Crystal record: Ba2IrC6 (Fm-3m)

Ba2IrC6 was built from Ba2IrO6 (Fm-3m; itself a constructed crystal) by replacing O by C.

r2SCAN: meta-GGA DFT (our DFT code), gave the structure
HSE06: hybrid DFT (our DFT code), relaxed for itself
PBEsol: plane-wave DFT (VASP), relaxed for itself
RPA@r2SCAN: random-phase approximation (VASP), at the r2SCAN geometry

Computing times, on virtual CPUs of a shared AMD EPYC server
Method | k-points | One run
r2SCAN (our DFT code) | 6×6×6 | 20 s on 1 CPU
r2SCAN (VASP) | 6×6×6 | not given
PBEsol (VASP) | 6×6×6 | not given
SCAN (VASP) | 6×6×6 | not given
MS-PBEl (VASP) | 6×6×6 | not given
HSE06 (our DFT code) | 6×6×6 | 66 s on 2 CPUs
RPA@r2SCAN (VASP) | n/a | not given
One run is the wall time to compute the 9-atom cell from scratch, at fixed geometry with those k-points, plus any analysis of its bands, orbitals and charges, which differs between methods. The RPA's time for a cell covers about twenty starts of its program, on the primitive cell and several k-meshes, which count as one run.

An atom moved by 0.9 Å as the cell relaxed, so its bonds may not be those that it was built with. A machine-learned potential finds that this structure, once disturbed, distorts and gains at least 892 meV per atom. The formation energy's elemental references include diamond-cubic C. The RPA's numerical error is about 5 meV per atom in a crystal with a clear gap and 15 in one without, or at times three times that, so it doesn't resolve smaller differences. HSE06 tends to make a metal's bands too wide and its moments too large, so a GGA is often nearer to measurement. The density of states is a broadened average over interpolated bands, and can be 20% or more from the value at the Fermi level itself.

Formation energy (eV/atom): r2SCAN gives 1.472, HSE06 gives 1.639, PBEsol gives 1.459, RPA@r2SCAN gives 1.488
Volume per atom (Å³): r2SCAN gives 13.66, HSE06 gives 13.58, PBEsol gives 12.74
Density of states at E_F (states/eV per atom): r2SCAN gives 0.91, HSE06 gives 0.68, PBEsol gives 0.89

It has no band gap in r2SCAN, and the states at the Fermi level are mainly C p and Ir d. It has none in HSE06 either.

At 0 K, HSE06 finds it unstable, with imaginary vibration at the zone centre (down to 1681i cm⁻¹). In r2SCAN it is unstable against its elements.

The crystal is cubic, Fm-3m (No. 225), with a = 7.894 Å. Its sites are C 24e (0, 0, 0.349); Ba 8c (1/4, 1/4, 1/4); Ir 4a (0, 0, 0).